Relaxed structures: P42/mnm CoGa3(001) on Fm-3m TiN(100)

1 cell of CoGa3(001) on 4 of TiN(100), with [010] along [011]; the film is strained by −2.8% and −2.8% in the plane and +3.5% along its normal. The learned potential PET-MAD placed the film on the substrate, for up to three pairs of terminations. DFT then relaxed up to 6 Å on each side of the interface, with the rest of the substrate held and the rest of the film rigid, and the same atoms of each slab alone.

The interface (8 Co, 24 Ga, 24 N and 24 Ti atoms), relaxed in r2SCAN+rVV10:
80
Lattice="5.9858 0 0 0 5.9858 0 0 0 38.4" pbc="T T F"
N 0.001 0 7.092
N 2.994 0 7.092
N 0.001 2.993 7.092
N 2.994 2.993 7.092
Ti 1.496 1.494 7.274
Ti 4.489 1.494 7.274
Ti 1.496 4.487 7.274
Ti 4.489 4.487 7.274
N 1.496 1.495 9.255
N 4.489 1.495 9.255
Ti 2.991 2.991 9.275
Ti 5.984 2.991 9.275
N 1.496 4.488 9.255
N 4.489 4.488 9.255
Ti 2.991 5.984 9.275
Ti 5.984 5.984 9.275
Ti 1.494 1.496 11.355
Ti 4.487 1.496 11.355
N -0.001 2.992 11.385
N 2.992 2.992 11.385
Ti 1.494 4.489 11.355
Ti 4.487 4.489 11.355
N -0.001 5.984 11.385
N 2.992 5.984 11.385
Ti 3.001 0.006 13.513
N 1.495 1.497 13.466
N 4.487 1.497 13.486
Ti 2.988 2.995 13.48
Ti 5.977 2.982 13.513
N 1.497 4.486 13.464
N 4.487 4.488 13.466
Ti 0 5.984 13.502
Ti 1.514 1.512 15.581
Ti 4.477 1.507 15.607
N 0 2.987 15.616
N 2.995 2.989 15.631
Ti 1.509 4.474 15.578
Ti 4.471 4.47 15.582
N 2.996 5.983 15.616
N 5.984 5.985 15.624
Ti 2.99 0.018 17.628
Ti 5.966 2.994 17.628
N 1.513 1.482 17.671
N 1.482 4.502 17.685
N 4.501 4.471 17.671
Ti 0.041 5.942 17.666
N 4.499 1.484 17.771
Ti 2.973 3.01 17.972
Co 4.901 1.083 19.727
Ga 1.152 1.782 19.817
Ga 4.201 4.832 19.817
Co 3.107 2.876 20.279
Ga 3.111 0.909 21.458
Ga 5.074 2.873 21.457
Ga 5.983 0.001 21.613
Ga 1.831 4.153 21.573
Ga 1.108 2.042 23.107
Ga 3.943 4.876 23.107
Co 0.068 4.073 23.241
Co 1.911 5.916 23.241
Ga 0.027 5.958 24.748
Ga 1.94 4.045 24.785
Ga 3.046 1.053 24.935
Ga 4.929 2.935 24.931
Co 4.911 1.07 26.509
Ga 0.996 1.993 26.506
Co 3.063 2.922 26.506
Ga 3.998 4.985 26.506
Ga 3.056 1.061 28.091
Ga 4.925 2.927 28.089
Ga 1.933 4.045 28.231
Ga 0.047 5.936 28.24
Co 0.08 4.074 29.802
Ga 3.981 4.977 29.845
Co 1.91 5.904 29.799
Ga 0.994 1.997 29.861
Ga 5.925 0.051 31.321
Ga 3.153 1.144 31.316
Ga 4.817 2.846 31.323
Ga 2.038 3.944 31.35

The strained slab of P42/mnm CoGa3(001) alone (8 Co and 24 Ga atoms), relaxed in r2SCAN+rVV10:
32
Lattice="5.9858 0 0 0 5.9858 0 0 0 25.6" pbc="T T F"
Ga 0.994 1.998 6.913
Ga 3.983 4.995 6.912
Co 4.831 1.156 7.375
Co 3.141 2.847 7.374
Ga 2.97 0.986 8.767
Ga 5.007 3.022 8.759
Ga 1.916 4.071 8.854
Ga 0.071 5.918 8.855
Ga 3.985 4.992 10.448
Ga 0.991 2.001 10.45
Co 0.076 4.077 10.548
Co 1.911 5.911 10.55
Ga 1.95 4.038 12.088
Ga 0.034 5.953 12.085
Ga 3.051 1.063 12.245
Ga 4.923 2.935 12.243
Co 4.91 1.075 13.83
Ga 0.995 1.998 13.828
Co 3.062 2.927 13.828
Ga 3.997 4.989 13.828
Ga 3.055 1.066 15.413
Ga 4.924 2.932 15.41
Ga 1.932 4.05 15.553
Ga 0.046 5.941 15.561
Co 0.079 4.079 17.123
Co 1.909 5.909 17.12
Ga 0.993 2.002 17.182
Ga 3.98 4.981 17.166
Ga 5.924 0.055 18.643
Ga 3.152 1.149 18.638
Ga 4.817 2.851 18.645
Ga 2.037 3.949 18.671

The interface (8 Co, 24 Ga, 24 N and 24 Ti atoms), relaxed in r2SCAN+rVV10:
80
Lattice="5.9858 0 0 0 5.9858 0 0 0 38.4" pbc="T T F"
N 0.001 0 6.586
N 2.994 0 6.586
N 0.001 2.993 6.586
N 2.994 2.993 6.586
Ti 1.496 1.494 6.768
Ti 4.489 1.494 6.768
Ti 1.496 4.487 6.768
Ti 4.489 4.487 6.768
N 1.496 1.495 8.749
N 4.489 1.495 8.749
N 1.496 4.488 8.749
N 4.489 4.488 8.749
Ti 2.991 2.991 8.769
Ti 5.984 2.991 8.769
Ti 2.991 5.984 8.769
Ti 5.984 5.984 8.769
Ti 1.494 1.496 10.849
Ti 4.487 1.496 10.849
Ti 1.494 4.489 10.849
Ti 4.487 4.489 10.849
N -0.001 2.992 10.879
N 2.992 2.992 10.879
N -0.001 5.984 10.879
N 2.992 5.984 10.879
N 1.494 1.497 12.956
N 4.489 1.497 12.958
Ti 0.001 2.997 13.002
Ti 2.99 2.996 13.001
N 1.494 4.488 12.963
N 4.489 4.488 12.959
Ti 0.001 5.982 12.999
Ti 2.989 5.981 12.994
N 2.994 0.003 15.079
N 5.984 0.001 15.106
Ti 1.495 1.498 15.073
Ti 4.486 1.497 15.08
N 2.993 2.992 15.112
N 5.983 2.994 15.121
Ti 1.503 4.493 15.094
Ti 4.485 4.487 15.074
Ti 3.035 0.03 17.116
Ti 5.95 0.017 17.142
N 1.49 1.495 17.148
Ti 5.96 2.972 17.147
N 4.5 1.5 17.238
Ti 2.998 2.949 17.158
N 1.494 4.49 17.18
N 4.487 4.492 17.178
Ga 1.718 4.747 19.181
Ga 3.164 0.93 19.849
Ga 0.446 0.971 20.122
Ga 3.999 3.709 20.144
Co 1.863 2.827 20.525
Co 5.951 4.744 20.662
Ga 5.914 2.834 22.013
Ga 1.888 4.785 22.04
Ga 4.686 0.009 22.108
Ga 2.887 1.865 22.366
Ga 0.841 0.775 23.703
Ga 3.961 3.894 23.718
Co 4.816 1.796 23.866
Co 2.941 5.911 23.86
Ga 2.958 1.788 25.42
Ga 4.798 5.927 25.432
Ga 5.95 2.929 25.524
Ga 1.813 4.767 25.516
Co 1.815 2.925 27.102
Co 5.952 4.775 27.092
Ga 0.898 0.854 27.167
Ga 3.872 3.867 27.176
Ga 5.908 2.889 28.664
Ga 1.777 4.771 28.735
Ga 2.949 1.816 28.874
Ga 4.905 5.841 28.923
Co 2.985 5.926 30.29
Co 4.845 1.83 30.422
Ga 1.018 0.975 30.806
Ga 3.348 3.683 30.789
Ga 0.023 3.647 31.425
Ga 4.781 5.86 31.787

The strained slab of P42/mnm CoGa3(001) alone (8 Co and 24 Ga atoms), relaxed in r2SCAN+rVV10:
32
Lattice="5.9858 0 0 0 5.9858 0 0 0 25.92" pbc="T T F"
Ga 1.76 4.824 6.683
Ga 3.043 1.052 7.03
Ga 0.423 0.988 7.62
Ga 4.011 3.748 7.638
Co 1.875 2.853 8.005
Co 5.974 4.755 8.167
Ga 5.922 2.843 9.497
Ga 1.907 4.808 9.525
Ga 4.767 5.941 9.68
Ga 2.912 1.821 9.792
Ga 0.88 0.81 11.217
Ga 3.92 3.857 11.211
Co 4.827 1.782 11.332
Co 2.965 5.908 11.344
Ga 2.969 1.777 12.9
Ga 4.81 5.916 12.912
Ga 5.962 2.918 13.004
Ga 1.825 4.756 12.995
Ga 0.91 0.843 14.646
Co 1.826 2.914 14.582
Co 5.964 4.764 14.571
Ga 3.884 3.856 14.655
Ga 5.92 2.878 16.143
Ga 1.789 4.76 16.214
Ga 2.961 1.805 16.354
Ga 4.917 5.83 16.402
Co 2.997 5.915 17.769
Co 4.857 1.819 17.901
Ga 1.029 0.964 18.285
Ga 3.359 3.672 18.269
Ga 0.035 3.636 18.904
Ga 4.793 5.849 19.266

The interface (8 Co, 24 Ga, 24 N and 24 Ti atoms), relaxed in r2SCAN+rVV10:
80
Lattice="5.9858 0 0 0 5.9858 0 0 0 38.4" pbc="T T F"
N 0.001 0 6.733
N 2.994 0 6.733
N 0.001 2.993 6.733
N 2.994 2.993 6.733
Ti 1.496 1.494 6.916
Ti 4.489 1.494 6.916
Ti 1.496 4.487 6.916
Ti 4.489 4.487 6.916
N 1.496 1.495 8.897
N 4.489 1.495 8.897
Ti 2.991 2.991 8.917
Ti 5.984 2.991 8.917
N 1.496 4.488 8.897
N 4.489 4.488 8.897
Ti 2.991 5.984 8.917
Ti 5.984 5.984 8.917
Ti 1.494 1.496 10.997
Ti 4.487 1.496 10.997
N -0.001 2.992 11.027
N 2.992 2.992 11.027
Ti 1.494 4.489 10.997
Ti 4.487 4.489 10.997
N -0.001 5.984 11.027
N 2.992 5.984 11.027
N 1.494 1.491 13.114
N 4.492 1.492 13.128
Ti 2.992 2.991 13.147
N 1.494 4.49 13.108
N 4.492 4.49 13.114
Ti 0.004 5.981 13.124
Ti 2.999 0.004 13.154
Ti 5.979 2.985 13.155
Ti 1.489 1.478 15.245
Ti 1.501 4.484 15.235
Ti 4.506 4.496 15.244
Ti 4.5 1.483 15.25
N 0.006 2.988 15.275
N 3 2.984 15.26
N 0.002 5.982 15.291
N 2.997 5.979 15.273
N 1.495 1.504 17.327
Ti 0.036 3.003 17.312
Ti 3 2.985 17.321
N 1.519 4.466 17.258
N 4.481 4.488 17.328
Ti 2.984 5.947 17.315
N 4.48 1.509 17.429
Ti 0.044 5.94 17.602
Ga 4.658 1.292 19.699
Ga 0.098 4.145 19.91
Ga 1.879 5.884 19.892
Ga 2.767 3.222 20.027
Ga 0.805 1.967 21.306
Ga 4.003 5.171 21.347
Co 2.948 1.222 21.546
Co 4.762 3.029 21.529
Ga 4.832 1.158 23.04
Ga 2.884 3.092 23.018
Ga 1.801 0.084 23.21
Ga 5.903 4.171 23.204
Ga 0.87 2.126 24.749
Ga 3.857 5.106 24.741
Co 5.915 0.065 24.811
Co 1.784 4.197 24.754
Ga 1.774 0.061 26.38
Ga 5.919 4.205 26.381
Ga 4.762 1.214 26.467
Ga 2.922 3.065 26.479
Co 2.93 1.221 28.053
Ga 0.849 2.131 28.117
Co 4.761 3.05 28.052
Ga 3.841 5.127 28.12
Ga 4.772 1.204 29.71
Ga 2.91 3.068 29.706
Ga 1.863 0.149 29.832
Ga 5.833 4.121 29.826
Co 1.71 4.269 31.238
Co 5.979 5.984 31.235
Ga 0.856 2.131 31.677
Ga 3.845 5.123 31.675

The strained slab of P42/mnm CoGa3(001) alone (8 Co and 24 Ga atoms), relaxed in r2SCAN+rVV10:
32
Lattice="5.9858 0 0 0 5.9858 0 0 0 25.6" pbc="T T F"
Ga 4.614 1.055 6.72
Ga 3.135 3.155 6.732
Ga 5.76 4.647 7.084
Ga 2.004 5.549 7.07
Ga 0.88 2.1 8.036
Co 2.91 1.193 8.525
Co 4.84 3.017 8.527
Ga 3.874 5.098 8.788
Ga 4.921 1.205 10.011
Ga 2.83 3.002 10.012
Ga 1.748 0.104 10.226
Ga 0.014 4.102 10.231
Ga 3.875 5.097 11.745
Co 5.934 0.041 11.819
Ga 0.886 2.102 11.841
Co 1.816 4.167 11.818
Ga 1.804 0.031 13.412
Ga 5.948 4.175 13.414
Ga 4.792 1.185 13.5
Ga 2.951 3.035 13.512
Co 2.959 1.192 15.085
Ga 0.879 2.102 15.15
Co 4.79 3.02 15.085
Ga 3.871 5.098 15.152
Ga 4.801 1.175 16.743
Ga 2.939 3.038 16.739
Ga 1.892 0.119 16.865
Ga 5.862 4.091 16.859
Co 1.739 4.239 18.27
Co 0.022 5.955 18.267
Ga 0.885 2.102 18.71
Ga 3.874 5.093 18.708
